Relaxed point defects in MgTe (F-43m)

Each is one defect in a periodic cell, named by the atoms that it adds and removes. Nearby atoms may have rearranged, and its site needn't be the most stable one. Unless it was free, the lattice is the bulk crystal's, which may come from another functional.

One Te vacancy (Mg27Te26, charge +2), relaxed in r2SCAN+rVV10:
53
Lattice="9.662 0 -9.662 0 9.662 -9.662 9.662 9.662 0" pbc="T T T"
Mg 16.11 16.099 -19.31
Te 14.511 14.505 -17.658
Te 17.708 17.701 -17.663
Te 11.217 8.035 -14.485
Te 8.045 11.218 -14.49
Te 14.505 11.331 -14.482
Te 11.333 14.506 -14.482
Te 17.706 14.504 -14.491
Te 14.502 17.713 -14.492
Mg 6.442 6.449 -12.886
Mg 12.869 6.437 -12.889
Mg 16.101 9.674 -12.891
Mg 6.445 12.864 -12.889
Mg 9.682 16.104 -12.888
Mg 9.676 9.674 -12.827
Mg 12.872 12.871 -12.822
Te 11.211 4.842 -11.297
Te 14.504 8.04 -11.282
Te 8.047 8.053 -11.282
Te 4.842 11.219 -11.291
Te 11.277 11.268 -11.254
Te 17.693 11.329 -11.298
Te 8.049 14.499 -11.285
Te 14.497 14.505 -11.286
Te 11.325 17.704 -11.288
Mg 9.671 6.503 -9.659
Mg 12.889 9.65 -9.669
Mg 6.5 9.675 -9.655
Mg 9.657 12.882 -9.672
Mg 16.036 12.87 -9.662
Mg 12.866 16.041 -9.656
Te 8.029 4.844 -8.123
Te 4.834 8.042 -8.114
Te 11.276 8.065 -8.055
Te 8.072 11.271 -8.053
Te 14.474 11.27 -8.059
Te 11.275 14.467 -8.056
Mg 6.438 6.443 -6.47
Mg 12.877 6.502 -6.452
Mg 16.046 9.674 -6.459
Mg 6.505 12.87 -6.452
Mg 9.677 16.038 -6.459
Mg 3.231 3.222 -6.439
Mg 9.659 9.651 -6.444
Mg 9.273 3.621 -6.061
Mg 3.613 9.271 -6.048
Te 11.271 11.271 -4.859
Te 4.843 4.838 -4.831
Te 8.044 8.042 -4.831
Mg 12.87 9.674 -3.288
Mg 9.67 12.87 -3.292
Mg 3.609 3.615 -0.393
Mg 9.264 9.273 -0.403

One Te vacancy (Mg27Te26, charge -2), relaxed in r2SCAN+rVV10:
53
Lattice="9.662 0 -9.662 0 9.662 -9.662 9.662 9.662 0" pbc="T T T"
Mg 12.184 12.278 -19.228
Mg 16.068 16.058 -19.232
Te 17.828 17.854 -17.867
Te 14.295 14.313 -17.835
Mg 9.652 6.558 -16.157
Mg 6.516 9.653 -16.159
Mg 10.353 12.322 -16.191
Mg 12.51 10.235 -16.075
Mg 16.01 12.917 -16.128
Mg 12.898 16.019 -16.131
Te 17.691 14.56 -14.579
Te 14.512 17.709 -14.561
Te 11.3 8.075 -14.506
Te 8.103 11.277 -14.547
Te 11.281 14.482 -14.475
Te 14.551 11.299 -14.402
Mg 6.444 6.468 -12.89
Mg 9.65 9.638 -12.905
Mg 6.44 12.827 -12.887
Mg 12.929 12.934 -12.857
Mg 19.282 12.935 -12.913
Mg 9.673 16.08 -12.873
Mg 12.899 19.295 -12.879
Te 17.656 11.301 -11.371
Te 11.269 4.811 -11.284
Te 14.492 8.007 -11.256
Te 11.273 11.279 -11.282
Te 8.025 14.478 -11.255
Te 11.251 17.722 -11.289
Te 8.039 8.051 -11.222
Te 4.78 11.272 -11.234
Te 14.523 14.561 -11.198
Mg 10.038 0.537 -9.716
Mg 12.882 9.653 -9.676
Mg 9.665 12.883 -9.654
Mg 6.536 3.256 -9.646
Mg 9.649 6.365 -9.648
Mg 3.235 6.56 -9.625
Mg 6.372 9.656 -9.625
Te 11.273 8.04 -8.054
Te 14.507 11.281 -8.08
Te 11.276 14.522 -8.06
Te 8.039 11.281 -8.035
Te 8.25 4.661 -7.94
Te 4.714 8.205 -7.915
Mg 6.469 6.405 -6.54
Mg 12.881 12.883 -6.462
Mg 9.661 9.655 -6.435
Te 4.853 4.819 -4.856
Te 8.049 8.01 -4.854
Te 11.274 11.281 -4.832
Mg 3.201 6.421 -3.238
Mg 6.441 9.614 -3.221

One Te vacancy (Mg27Te26, charge -1, atomic moments summing to 0.3 μB), relaxed in r2SCAN+rVV10:
53
Lattice="9.662 0 -9.662 0 9.662 -9.662 9.662 9.662 0" pbc="T T T"
Mg 16.08 16.076 -19.276
Mg 12.38 12.424 -19.171
Te 14.325 14.337 -17.831
Te 17.826 17.842 -17.842
Mg 10.161 12.453 -16.251
Mg 12.563 10.09 -16.159
Mg 9.658 6.535 -16.147
Mg 6.512 9.66 -16.144
Mg 16.025 12.908 -16.132
Mg 12.894 16.031 -16.131
Te 17.688 14.546 -14.57
Te 14.514 17.705 -14.558
Te 11.289 8.095 -14.508
Te 8.121 11.277 -14.536
Te 14.496 11.291 -14.455
Te 11.281 14.449 -14.498
Mg 6.444 6.464 -12.889
Mg 9.651 9.643 -12.87
Mg 6.439 12.847 -12.888
Mg 19.286 12.923 -12.93
Mg 9.672 16.081 -12.885
Mg 12.898 19.302 -12.911
Mg 12.924 12.926 -12.842
Te 11.267 4.778 -11.266
Te 14.488 8.026 -11.268
Te 11.278 11.281 -11.265
Te 17.709 11.288 -11.322
Te 8.037 14.481 -11.265
Te 11.26 17.746 -11.281
Te 8.038 8.043 -11.221
Te 4.762 11.272 -11.241
Te 14.524 14.549 -11.205
Mg 12.887 9.656 -9.662
Mg 9.98 0.402 -9.634
Mg 6.522 3.245 -9.644
Mg 9.656 6.373 -9.646
Mg 3.228 6.535 -9.63
Mg 6.376 9.659 -9.637
Mg 9.661 12.883 -9.65
Te 11.274 8.035 -8.055
Te 14.516 11.279 -8.07
Te 11.273 14.521 -8.058
Te 8.03 11.278 -8.046
Te 8.221 4.683 -7.947
Te 4.718 8.19 -7.934
Mg 6.46 6.418 -6.497
Mg 9.658 9.657 -6.453
Mg 12.884 12.884 -6.466
Te 4.84 4.822 -4.846
Te 8.054 8.028 -4.847
Te 11.269 11.28 -4.85
Mg 3.203 6.421 -3.227
Mg 6.439 9.641 -3.226

One Te vacancy (Mg27Te26, charge -3, atomic moments summing to 0.2 μB), relaxed in r2SCAN+rVV10:
53
Lattice="9.662 0 -9.662 0 9.662 -9.662 9.662 9.662 0" pbc="T T T"
Mg 16.088 16.074 -19.221
Mg 10.189 10.147 -19.117
Te 14.345 14.368 -17.817
Te 17.811 17.807 -17.812
Mg 10.469 12.471 -16.424
Mg 12.355 10.151 -16.3
Mg 9.638 6.512 -16.122
Mg 6.53 9.654 -16.131
Mg 15.98 12.887 -16.114
Mg 12.89 16.016 -16.122
Te 8.149 11.32 -14.6
Te 11.291 8.042 -14.504
Te 14.453 11.224 -14.497
Te 11.256 14.508 -14.469
Te 17.679 14.496 -14.539
Te 14.502 17.72 -14.537
Mg 9.633 3.236 -12.857
Mg 6.438 6.452 -12.891
Mg 9.65 9.651 -12.949
Mg 16.107 9.715 -12.882
Mg 6.445 12.786 -12.888
Mg 12.907 12.898 -12.927
Mg 9.67 16.106 -12.863
Mg 3.235 9.648 -12.833
Te 11.282 4.849 -11.312
Te 14.52 8.031 -11.264
Te 17.757 11.231 -11.274
Te 11.271 11.271 -11.286
Te 8.023 14.479 -11.265
Te 11.254 17.714 -11.269
Te 8.038 8.064 -11.249
Te 4.734 11.319 -11.183
Te 14.519 14.5 -11.24
Mg 6.558 3.231 -9.667
Mg 9.649 6.363 -9.66
Mg 3.246 6.52 -9.655
Mg 12.894 9.649 -9.681
Mg 9.657 12.882 -9.664
Mg 6.353 9.658 -9.648
Mg 12.093 2.814 -9.352
Te 11.273 8.042 -8.059
Te 14.514 11.276 -8.075
Te 11.276 14.504 -8.058
Te 8.192 4.715 -7.965
Te 4.734 8.155 -7.958
Te 8.034 11.275 -8.043
Mg 6.458 6.419 -6.546
Mg 12.893 12.881 -6.453
Mg 9.652 9.647 -6.433
Te 4.864 4.815 -4.849
Te 8.03 8.031 -4.841
Te 11.277 11.272 -4.832
Mg 3.223 6.442 -3.244

One Mg vacancy (Mg26Te27, charge -2), relaxed in r2SCAN+rVV10:
53
Lattice="9.662 0 -9.662 0 9.662 -9.662 9.662 9.662 0" pbc="T T T"
Mg 12.805 12.808 -19.247
Mg 16.163 16.172 -19.242
Te 11.154 11.168 -17.833
Te 17.789 17.799 -17.791
Te 14.485 14.486 -17.734
Mg 12.793 9.74 -16.189
Mg 9.74 12.808 -16.181
Mg 19.237 16.164 -16.171
Mg 16.166 19.251 -16.166
Mg 16.077 12.89 -16.085
Mg 12.895 16.082 -16.087
Te 11.268 8.045 -14.513
Te 14.483 11.237 -14.5
Te 8.045 11.282 -14.505
Te 11.25 14.485 -14.498
Te 17.727 14.483 -14.49
Te 14.495 17.726 -14.495
Mg 12.874 6.458 -12.876
Mg 9.659 9.661 -12.913
Mg 6.451 12.886 -12.875
Mg 12.901 12.892 -12.906
Mg 16.087 16.082 -12.898
Mg 16.178 9.748 -12.811
Mg 19.247 12.812 -12.81
Mg 9.745 16.172 -12.817
Mg 12.825 19.253 -12.824
Te 11.277 4.822 -11.28
Te 8.046 8.048 -11.274
Te 14.509 8.053 -11.277
Te 4.82 11.284 -11.28
Te 11.273 11.275 -11.276
Te 8.049 14.516 -11.274
Te 14.5 14.48 -11.257
Te 17.82 11.174 -11.17
Te 11.205 17.798 -11.199
Mg 9.66 6.411 -9.661
Mg 6.408 9.662 -9.662
Mg 12.911 9.663 -9.663
Mg 16.18 12.806 -9.739
Mg 9.66 12.913 -9.662
Mg 12.824 16.165 -9.748
Te 4.812 8.047 -8.05
Te 11.276 14.513 -8.051
Te 8.043 4.819 -8.045
Te 11.274 8.05 -8.048
Te 8.047 11.275 -8.05
Te 14.504 11.28 -8.046
Mg 12.877 12.886 -6.451
Mg 6.45 6.458 -6.449
Mg 9.663 9.664 -6.411
Te 4.831 4.842 -4.831
Te 8.05 8.051 -4.814
Te 11.282 11.283 -4.82

One Mg vacancy (Mg26Te27, charge -1, atomic moments summing to 0.6 μB), relaxed in r2SCAN+rVV10:
53
Lattice="9.662 0 -9.662 0 9.662 -9.662 9.662 9.662 0" pbc="T T T"
Mg 12.773 12.811 -19.236
Te 11.123 11.109 -17.851
Te 14.473 14.489 -17.728
Te 17.752 17.707 -17.732
Mg 12.804 9.754 -16.174
Mg 9.752 12.813 -16.2
Mg 9.662 6.455 -16.098
Mg 16.08 12.893 -16.093
Mg 12.89 16.108 -16.101
Te 11.289 8.061 -14.495
Te 8.074 11.301 -14.495
Te 14.487 11.258 -14.499
Te 11.269 14.487 -14.512
Te 17.708 14.491 -14.48
Te 14.491 17.759 -14.493
Mg 12.879 6.449 -12.869
Mg 9.665 9.66 -12.897
Mg 12.9 12.893 -12.899
Mg 16.092 16.109 -12.886
Mg 16.172 9.756 -12.823
Mg 19.233 12.822 -12.796
Te 11.271 4.82 -11.276
Te 8.051 8.055 -11.271
Te 14.507 8.067 -11.286
Te 11.278 11.279 -11.279
Te 8.05 14.495 -11.276
Te 14.503 14.491 -11.263
Te 11.234 17.709 -11.256
Te 17.847 11.125 -11.153
Te 4.82 11.298 -11.248
Mg 9.662 6.418 -9.663
Mg 3.208 6.465 -9.663
Mg 16.114 6.464 -9.658
Mg 6.424 9.66 -9.658
Mg 12.9 9.662 -9.668
Mg 16.204 12.817 -9.749
Mg 9.661 12.886 -9.663
Te 8.052 4.819 -8.05
Te 11.272 8.058 -8.055
Te 14.507 11.295 -8.076
Te 4.818 8.066 -8.038
Te 8.043 11.28 -8.048
Te 11.274 14.492 -8.048
Mg 6.495 0.039 -6.486
Mg 6.447 6.449 -6.454
Mg 3.228 3.221 -6.444
Mg 9.658 9.664 -6.43
Te 4.832 4.842 -4.831
Te 8.035 8.065 -4.832
Te 11.251 11.302 -4.83
Mg 3.169 0.043 -3.175
Mg 6.437 3.223 -3.218
Mg 9.66 6.456 -3.23

One interstitial Te atom (Mg27Te28, charge -2), relaxed in r2SCAN+rVV10:
55
Lattice="9.662 0 -9.662 0 9.662 -9.662 9.662 9.662 0" pbc="T T T"
Te 14.531 14.499 -18.044
Te 11.28 11.285 -17.706
Te 17.731 17.737 -17.726
Mg 16.047 12.922 -16.044
Mg 12.96 16.019 -16.032
Te 11.262 8.06 -14.476
Te 14.498 10.918 -14.485
Te 8.057 11.266 -14.48
Te 14.485 14.444 -14.496
Te 10.941 14.501 -14.462
Te 18.035 14.493 -14.521
Te 14.49 18.022 -14.501
Mg 16.015 16.019 -12.964
Mg 12.875 6.448 -12.872
Mg 9.649 9.652 -12.857
Mg 6.447 12.88 -12.877
Mg 12.934 12.93 -12.932
Te 11.262 4.844 -11.26
Te 8.011 8.008 -11.314
Te 14.477 8.062 -11.259
Te 4.847 11.263 -11.266
Te 11.282 11.275 -11.287
Te 17.715 11.283 -11.274
Te 8.062 14.476 -11.262
Te 11.26 17.738 -11.259
Te 14.459 14.497 -10.943
Mg 9.667 0.033 -9.659
Mg 9.66 6.476 -9.666
Mg 6.473 9.654 -9.673
Mg 12.854 9.655 -9.653
Mg 9.662 12.854 -9.661
Mg 6.453 3.208 -9.607
Mg 3.183 6.476 -9.59
Te 8.063 4.845 -8.066
Te 4.848 8.063 -8.065
Te 14.479 11.267 -8.062
Te 11.263 14.476 -8.06
Te 11.307 8.011 -8.02
Te 8.041 11.276 -8.038
Mg 6.462 0.063 -6.466
Mg 9.602 3.21 -6.452
Mg 6.451 6.448 -6.453
Mg 0.068 6.47 -6.473
Mg 3.198 9.591 -6.464
Mg 9.675 9.654 -6.47
Mg 12.88 12.88 -6.447
Te 8.066 8.06 -4.851
Te 4.832 4.837 -4.831
Te 11.268 11.266 -4.846
Mg 3.202 0.06 -3.202
Mg 0.061 3.208 -3.211
Mg 9.591 6.475 -3.183
Mg 6.474 9.586 -3.191
Mg 3.214 3.209 -0.058
Mg 6.481 6.477 -0.071

One interstitial Te atom (Mg27Te28, charge -1, atomic moments summing to 0.6 μB), relaxed in r2SCAN+rVV10:
55
Lattice="9.662 0 -9.662 0 9.662 -9.662 9.662 9.662 0" pbc="T T T"
Te 14.552 14.513 -18.087
Te 11.327 11.287 -17.703
Te 17.708 17.772 -17.743
Mg 15.926 12.809 -16.169
Mg 13.101 16.168 -16.165
Mg 9.736 12.897 -16.081
Mg 19.265 16.112 -16.137
Te 11.206 7.992 -14.491
Te 14.503 10.893 -14.489
Te 8.129 11.317 -14.477
Te 14.464 14.475 -14.507
Te 17.765 14.496 -14.539
Te 14.488 18.097 -14.499
Te 11.199 14.514 -14.441
Mg 9.649 9.63 -12.871
Mg 6.467 12.887 -12.878
Mg 19.251 12.896 -12.903
Mg 15.87 16.143 -12.85
Mg 13.053 12.802 -12.822
Mg 9.72 16.135 -12.834
Te 11.2 4.833 -11.314
Te 8.006 8.01 -11.303
Te 14.471 8.033 -11.283
Te 11.283 11.236 -11.278
Te 4.858 11.282 -11.267
Te 17.682 11.276 -11.268
Te 8.134 14.475 -11.308
Te 11.296 17.774 -11.232
Te 14.448 14.49 -10.913
Mg 9.675 0.067 -9.651
Mg 9.654 6.462 -9.669
Mg 6.441 9.631 -9.672
Mg 12.882 9.64 -9.657
Mg 9.661 12.827 -9.663
Mg 6.489 3.217 -9.557
Mg 3.136 6.467 -9.538
Te 8.033 11.239 -8.052
Te 14.468 11.28 -8.055
Te 8.124 4.833 -8.009
Te 4.856 8.027 -8.038
Te 11.296 8.026 -8.041
Te 11.196 14.469 -8.019
Mg 6.506 0.135 -6.459
Mg 3.168 9.533 -6.453
Mg 9.666 9.639 -6.454
Mg 6.465 6.419 -6.428
Mg 12.861 12.885 -6.443
Te 4.832 4.815 -4.829
Te 8.12 7.998 -4.831
Te 11.195 11.317 -4.846
Mg 3.159 0.138 -3.204
Mg 3.202 6.42 -3.227
Mg 6.507 9.535 -3.197
Mg 3.184 3.228 -0.102
Mg 6.545 6.486 -0.13

One interstitial Mg atom (Mg28Te27, charge +1, atomic moments summing to 0.3 μB), loosely relaxed in r2SCAN+rVV10:
55
Lattice="9.662 0 -9.662 0 9.662 -9.662 9.662 9.662 0" pbc="T T T"
Te 14.514 14.437 -17.762
Te 11.277 11.3 -17.698
Te 17.711 17.672 -17.716
Mg 12.869 9.651 -16.104
Te 14.627 17.717 -14.666
Te 11.273 8.053 -14.492
Te 8.069 11.302 -14.488
Te 14.513 11.255 -14.517
Te 17.748 14.462 -14.502
Te 11.333 14.567 -14.447
Mg 12.879 6.449 -12.877
Mg 6.568 6.47 -12.922
Mg 9.659 9.65 -12.896
Mg 16.102 9.652 -12.87
Mg 12.895 12.726 -12.87
Mg 12.918 16.239 -12.851
Mg 12.912 19.214 -12.853
Te 11.275 4.834 -11.28
Te 8.055 8.069 -11.26
Te 14.494 8.054 -11.27
Te 4.811 11.221 -11.294
Te 11.248 11.252 -11.251
Te 17.698 11.306 -11.295
Te 8.01 14.437 -11.255
Te 14.482 14.502 -11.292
Te 11.099 17.713 -11.141
Mg 9.671 6.438 -9.684
Mg 6.44 9.682 -9.664
Mg 12.895 9.651 -9.661
Mg 9.529 0.082 -9.555
Mg 6.484 3.186 -9.619
Mg 9.66 12.883 -9.64
Mg 3.191 6.474 -9.542
Te 11.249 8.067 -8.067
Te 14.47 11.307 -8.064
Te 8.053 4.858 -8.043
Te 4.846 8.072 -8.045
Te 8.057 11.27 -8.045
Te 11.275 14.465 -8.018
Mg 6.551 0.083 -6.574
Mg 12.945 6.466 -6.624
Mg 9.639 3.214 -6.466
Mg 3.213 3.204 -6.39
Mg 0.012 6.443 -6.435
Mg 6.416 6.439 -6.427
Mg 9.672 9.686 -6.431
Mg 6.46 12.882 -6.448
Te 8.036 8.069 -4.854
Te 4.819 4.839 -4.819
Te 11.316 11.201 -4.784
Mg 0.046 3.203 -3.231
Mg 6.395 3.199 -3.225
Mg 9.484 6.463 -3.167
Mg 3.216 3.197 -0.048
Mg 6.434 6.442 -0.012

Mg in place of one Te atom (Mg28Te26, charge +4), relaxed in r2SCAN+rVV10:
54
Lattice="9.662 0 -9.662 0 9.662 -9.662 9.662 9.662 0" pbc="T T T"
Te 14.482 14.53 -17.584
Te 17.7 17.747 -17.592
Mg 16.16 12.928 -16.058
Mg 19.305 16.066 -16.066
Te 11.162 8.094 -14.463
Te 14.474 11.412 -14.454
Te 14.494 17.696 -14.494
Te 7.974 11.267 -14.422
Te 11.265 14.533 -14.437
Te 17.688 14.547 -14.448
Mg 6.42 6.465 -12.859
Mg 19.297 12.914 -12.93
Mg 12.778 6.537 -12.812
Mg 9.647 9.73 -12.79
Mg 16.022 9.795 -12.805
Mg 12.805 12.889 -12.786
Te 11.153 4.884 -11.27
Te 8.037 8.058 -11.275
Te 14.495 14.492 -11.287
Te 11.313 17.721 -11.274
Te 14.477 8.089 -11.236
Te 4.801 11.255 -11.25
Te 11.242 11.295 -11.208
Te 17.688 11.394 -11.25
Te 7.999 14.571 -11.16
Mg 3.315 9.56 -9.771
Mg 9.633 6.524 -9.608
Mg 6.693 9.73 -9.623
Mg 12.847 9.68 -9.623
Mg 9.66 12.908 -9.634
Mg 16.002 12.881 -9.604
Mg 12.858 15.865 -9.628
Mg 16.032 6.524 -9.528
Te 7.969 4.892 -8.067
Te 4.821 8.083 -8.086
Te 11.235 8.084 -8.025
Te 8.081 11.346 -7.977
Te 14.437 11.292 -8.021
Te 11.23 14.488 -7.986
Mg 3.219 3.242 -6.421
Mg 12.81 6.515 -6.424
Mg 9.651 9.669 -6.428
Mg 16.012 9.717 -6.429
Mg 6.499 6.39 -6.283
Mg 9.285 3.568 -6.097
Mg 3.652 9.261 -5.85
Te 11.212 11.336 -4.858
Te 4.742 4.905 -4.759
Te 7.984 8.158 -4.758
Mg 12.853 9.709 -3.478
Mg 6.506 3.392 -3.263
Mg 9.505 6.374 -3.289
Mg 9.049 9.203 -0.466
Mg 3.629 3.834 -0.41

Mg in place of one Te atom (Mg28Te26, charge -2), loosely relaxed in r2SCAN+rVV10:
54
Lattice="9.662 0 -9.662 0 9.662 -9.662 9.662 9.662 0" pbc="T T T"
Mg 11.867 12.448 -18.5
Te 17.762 17.658 -17.855
Te 14.301 14.268 -17.744
Mg 10.372 10.718 -16.798
Mg 6.578 9.647 -16.213
Mg 12.866 9.835 -16.085
Mg 16.081 12.894 -16.125
Mg 12.963 16.065 -16.109
Te 8.288 11.329 -14.738
Te 17.734 14.531 -14.566
Te 14.576 17.775 -14.569
Te 11.422 7.853 -14.414
Te 14.583 11.29 -14.412
Te 11.34 14.729 -14.281
Mg 9.784 9.633 -13.048
Mg 6.475 6.473 -12.928
Mg 3.297 9.669 -12.877
Mg 6.462 12.72 -12.89
Mg 12.915 12.906 -12.906
Mg 19.297 12.903 -12.915
Mg 16.046 9.586 -12.847
Mg 9.598 16.175 -12.744
Te 8.099 8.128 -11.368
Te 17.611 11.298 -11.399
Te 11.324 11.231 -11.315
Te 8.03 14.399 -11.265
Te 14.513 14.556 -11.283
Te 11.29 17.767 -11.277
Te 14.498 7.9 -11.241
Te 4.736 11.311 -11.183
Te 11.237 4.612 -11.116
Mg 9.823 0.325 -9.767
Mg 9.634 6.422 -9.75
Mg 6.476 3.248 -9.696
Mg 3.237 6.515 -9.657
Mg 12.907 9.582 -9.691
Mg 6.422 9.675 -9.727
Mg 9.703 12.823 -9.682
Mg 6.363 15.903 -9.539
Te 7.882 5.027 -8.094
Te 11.271 7.998 -8.064
Te 8.069 11.244 -8.057
Te 14.527 11.241 -8.112
Te 11.317 14.462 -8.09
Te 4.818 8.133 -8.031
Mg 10.112 3.882 -6.813
Mg 0.061 6.487 -6.492
Mg 12.902 12.822 -6.472
Mg 6.315 6.5 -6.397
Mg 9.66 9.614 -6.441
Te 4.851 4.72 -4.81
Te 8.022 8.033 -4.809
Te 11.274 11.242 -4.846
Mg 3.18 6.175 -3.069

Mg in place of one Te atom (Mg28Te26, charge -4), relaxed in r2SCAN+rVV10:
54
Lattice="9.662 0 -9.662 0 9.662 -9.662 9.662 9.662 0" pbc="T T T"
Mg 12.797 12.719 -19.224
Te 14.709 14.53 -17.936
Te 17.829 17.869 -17.649
Mg 12.782 10.856 -16.934
Mg 12.553 15.446 -16.424
Mg 9.915 10.331 -16.219
Mg 9.59 6.447 -16.029
Mg 15.914 19.026 -15.989
Te 14.236 17.333 -14.57
Te 11.194 8.152 -14.526
Te 14.442 11.318 -14.505
Te 17.674 14.42 -14.491
Te 11.001 14.375 -14.362
Te 7.891 10.888 -14.319
Mg 12.904 6.591 -12.982
Mg 16.142 9.865 -12.879
Mg 12.768 12.865 -12.911
Mg 12.954 19.211 -12.898
Mg 16.009 15.994 -12.841
Mg 9.769 16.25 -12.793
Mg 9.524 9.356 -12.657
Te 11.462 4.845 -11.468
Te 4.961 11.26 -11.436
Te 14.547 8.144 -11.3
Te 8.101 14.571 -11.268
Te 11.192 11.172 -11.235
Te 17.769 11.334 -11.194
Te 14.372 14.413 -11.177
Te 11.239 17.918 -11.129
Te 8.052 7.667 -11.031
Mg 16.26 6.628 -9.652
Mg 6.393 9.557 -9.733
Mg 9.637 12.881 -9.653
Mg 6.453 3.215 -9.577
Mg 3.192 6.555 -9.636
Mg 12.847 9.598 -9.625
Mg 10.51 1.133 -9.5
Mg 9.889 5.857 -9.389
Te 11.248 7.956 -8.057
Te 8.031 11.212 -8.087
Te 4.676 8.236 -7.989
Te 14.467 11.177 -7.982
Te 11.245 14.506 -8.021
Te 7.911 4.705 -7.786
Mg 10.692 3.334 -7.481
Mg 6.366 6.588 -6.522
Mg 9.668 9.608 -6.471
Mg 6.358 12.865 -6.508
Mg 3.223 3.219 -6.418
Te 4.843 4.899 -4.866
Te 8.03 8.109 -4.793
Te 11.287 11.217 -4.841
Mg 6.543 3.277 -3.3
Mg 0.036 3.22 -3.185

Mg in place of one Te atom (Mg28Te26, charge -3, atomic moments summing to 0.3 μB), relaxed in r2SCAN+rVV10:
54
Lattice="9.662 0 -9.662 0 9.662 -9.662 9.662 9.662 0" pbc="T T T"
Mg 12.69 12.691 -19.164
Te 14.571 14.515 -17.823
Te 17.726 17.743 -17.631
Mg 10.647 12.773 -17.058
Mg 12.719 10.686 -16.832
Mg 9.87 10.058 -16.329
Mg 16.021 12.871 -16.11
Mg 12.821 15.873 -16.138
Mg 19.237 16.053 -16.022
Mg 15.957 19.136 -16.005
Te 11.18 8.092 -14.513
Te 14.466 11.236 -14.513
Te 11.146 14.366 -14.531
Te 7.945 11.043 -14.406
Te 17.659 14.421 -14.438
Te 14.331 17.543 -14.431
Mg 16.149 9.744 -12.913
Mg 12.842 12.842 -12.948
Mg 9.8 16.157 -12.874
Mg 9.678 3.211 -12.801
Mg 3.212 9.643 -12.792
Mg 16.023 16.006 -12.817
Mg 9.55 9.491 -12.75
Te 11.377 4.885 -11.37
Te 14.536 8.075 -11.31
Te 11.229 11.205 -11.264
Te 4.887 11.334 -11.33
Te 8.111 14.533 -11.292
Te 17.743 11.246 -11.241
Te 14.399 14.423 -11.187
Te 11.206 17.836 -11.152
Te 7.968 7.897 -11.13
Mg 12.883 9.61 -9.667
Mg 9.662 12.877 -9.657
Mg 6.516 16.165 -9.653
Mg 6.501 3.186 -9.632
Mg 9.683 6.24 -9.626
Mg 3.201 6.549 -9.63
Mg 6.345 9.651 -9.646
Mg 10.424 1.003 -9.512
Te 11.273 7.976 -8.057
Te 8.043 11.256 -8.052
Te 4.721 8.175 -7.964
Te 14.484 11.206 -8.018
Te 11.25 14.504 -8.024
Te 8.102 4.709 -7.944
Mg 6.463 6.498 -6.559
Mg 9.68 9.635 -6.45
Mg 3.227 3.216 -6.442
Te 4.864 4.873 -4.891
Te 8.076 8.044 -4.833
Te 11.284 11.261 -4.821
Mg 6.497 3.259 -3.269
Mg 3.223 6.522 -3.312

Mg in place of one Te atom (Mg28Te26, charge -5, atomic moments summing to 0.2 μB), relaxed in r2SCAN+rVV10:
54
Lattice="9.662 0 -9.662 0 9.662 -9.662 9.662 9.662 0" pbc="T T T"
Mg 12.714 12.738 -19.187
Mg 10.55 10.678 -19.106
Te 14.684 14.52 -17.95
Te 17.782 17.839 -17.647
Mg 12.704 10.733 -16.994
Mg 9.897 10.284 -16.259
Mg 15.994 12.893 -16.163
Mg 9.595 6.457 -16.033
Mg 15.883 18.992 -15.98
Te 14.403 11.3 -14.561
Te 14.215 17.311 -14.569
Te 11.195 8.152 -14.513
Te 17.677 14.424 -14.48
Te 10.987 14.348 -14.376
Te 7.872 10.832 -14.298
Mg 12.922 6.622 -12.976
Mg 16.131 9.93 -12.88
Mg 12.777 12.868 -12.946
Mg 12.983 19.207 -12.909
Mg 9.705 3.244 -12.802
Mg 16.021 16.036 -12.831
Mg 9.78 16.253 -12.848
Mg 9.523 9.322 -12.634
Te 11.485 4.873 -11.482
Te 4.953 11.268 -11.409
Te 14.542 8.191 -11.295
Te 11.181 11.201 -11.267
Te 8.097 14.588 -11.291
Te 17.798 11.328 -11.168
Te 14.385 14.401 -11.194
Te 11.259 17.888 -11.172
Te 8.081 7.642 -11
Mg 6.439 9.55 -9.758
Mg 16.22 6.622 -9.663
Mg 9.637 12.902 -9.667
Mg 6.476 3.223 -9.577
Mg 3.211 6.559 -9.646
Mg 12.844 9.674 -9.622
Mg 10.111 5.733 -9.193
Te 8.016 11.261 -8.089
Te 11.243 8.094 -8.043
Te 4.735 8.215 -8.017
Te 14.488 11.204 -7.965
Te 11.255 14.516 -8.025
Te 7.904 4.7 -7.776
Mg 10.621 3.275 -7.435
Mg 12.381 5.705 -6.941
Mg 6.411 6.598 -6.521
Mg 9.667 9.699 -6.452
Mg 3.236 3.241 -6.409
Te 4.865 4.918 -4.856
Te 8.033 8.159 -4.794
Te 11.304 11.264 -4.805
Mg 6.547 3.244 -3.302
